Relaxed structures: Pa-3 RuS2(100) on Fm-3m BaO(100)

1 cell of RuS2(100) on 2 of BaO(100), with [001] along [001]; the film is strained by −1.8% and −1.8% in the plane and +0.8% along its normal. The learned potential PET-MAD placed the film on the substrate, for up to three pairs of terminations. DFT then relaxed up to 6 Å on each side of the interface, with the rest of the substrate held and the rest of the film rigid, and the same atoms of each slab alone.

The interface (14 Ba, 14 O, 16 Ru and 32 S atoms), relaxed in r2SCAN+rVV10:
76
Lattice="3.9007 3.9007 0 -3.9007 3.9007 0 0 0 53.76" pbc="T T F"
Ba -0.001 3.9 6.603
Ba 3.9 3.9 6.603
O -1.955 5.843 6.742
O 1.946 5.843 6.742
Ba -1.947 1.954 9.333
Ba 1.953 1.954 9.333
O -0.007 3.905 9.275
O 3.893 3.905 9.275
Ba 0 0 12.113
O -1.95 1.95 12.113
O 1.95 1.95 12.113
Ba 0 3.901 12.113
O 0 0 14.871
Ba -1.95 1.95 14.871
Ba 1.95 1.95 14.871
O 0 3.901 14.871
Ba 0 0 17.63
O -1.95 1.95 17.63
O 1.95 1.95 17.63
Ba 0 3.901 17.63
O -0.004 0.024 20.42
Ba -1.965 1.965 20.41
Ba 1.931 1.963 20.4
O -0.017 3.941 20.464
O -1.922 2.079 23.043
O 1.922 2.122 22.996
Ba 3.861 3.92 23.118
Ba -0.025 3.925 23.186
S -3.071 4.608 26.1
S -0.041 5.465 26.085
Ru -2.039 2.625 26.763
Ru 1.895 2.6 26.774
S -0.057 3.714 27.319
S 2.976 4.583 27.321
S 1.058 6.578 28.848
S -1.974 5.708 28.857
Ru -0.018 0.732 29.51
Ru -0.02 4.635 29.509
S -1.094 2.684 30.16
S 1.931 3.56 30.163
S -3.046 4.641 31.692
S -0.009 5.51 31.695
Ru -1.964 2.692 32.335
Ru 1.937 2.69 32.335
S -0.016 3.772 32.979
S 3.019 4.642 32.978
S -1.966 5.721 34.523
S 1.07 6.591 34.523
Ru -0.012 0.738 35.166
Ru -0.011 4.641 35.166
S -1.093 2.689 35.808
S 1.94 3.557 35.808
S -3.046 4.641 37.353
S -0.009 5.51 37.356
Ru -1.964 2.692 37.996
Ru 1.937 2.69 37.996
S -0.016 3.772 38.64
S 3.019 4.642 38.639
S -1.966 5.721 40.184
S 1.07 6.591 40.184
Ru -0.012 0.738 40.827
Ru -0.011 4.641 40.828
S -1.093 2.689 41.469
S 1.94 3.557 41.469
S -3.042 4.634 43.01
S -0.017 5.511 43.011
Ru -1.955 2.676 43.661
Ru 1.927 2.695 43.663
S -0.032 3.754 44.313
S 3.005 4.62 44.314
S -2.011 5.669 45.854
S 1.024 6.534 45.855
Ru -0.095 0.687 46.37
Ru -0.057 4.547 46.37
S -1.141 2.647 47.097
S 1.902 3.504 47.1

The strained slab of Pa-3 RuS2(100) alone (16 Ru and 32 S atoms), relaxed in r2SCAN+rVV10:
48
Lattice="3.9007 3.9007 0 -3.9007 3.9007 0 0 0 34.56" pbc="T T F"
S -3.118 4.665 6.757
S -0.063 5.511 6.757
Ru -2.074 2.685 7.486
Ru 1.858 2.654 7.486
S -0.09 3.776 8.015
S 2.949 4.638 8.015
S -2.004 5.753 9.548
S 1.025 6.625 9.548
Ru -0.043 0.779 10.203
Ru -0.047 4.685 10.203
S -1.12 2.731 10.857
S 1.903 3.608 10.858
S -3.074 4.687 12.389
S -0.037 5.557 12.391
Ru -1.992 2.738 13.032
Ru 1.91 2.737 13.032
S -0.043 3.819 13.676
S 2.992 4.689 13.675
S -1.993 5.768 15.219
S 1.042 6.638 15.22
Ru -0.04 0.785 15.862
Ru -0.038 4.688 15.863
S -1.12 2.736 16.504
S 1.913 3.604 16.505
S -3.074 4.687 18.05
S -0.037 5.557 18.052
Ru -1.992 2.738 18.693
Ru 1.91 2.737 18.693
S -0.043 3.819 19.337
S 2.992 4.689 19.336
S -1.993 5.768 20.88
S 1.042 6.638 20.881
Ru -0.04 0.785 21.523
Ru -0.038 4.688 21.524
S -1.12 2.736 22.166
S 1.913 3.604 22.166
S -3.069 4.681 23.706
S -0.044 5.558 23.707
Ru -1.983 2.723 24.358
Ru 1.899 2.742 24.359
S -0.059 3.8 25.01
S 2.977 4.667 25.01
S -2.038 5.716 26.55
S 0.997 6.581 26.551
Ru -0.123 0.733 27.066
Ru -0.084 4.594 27.067
S -1.168 2.694 27.793
S 1.874 3.55 27.796
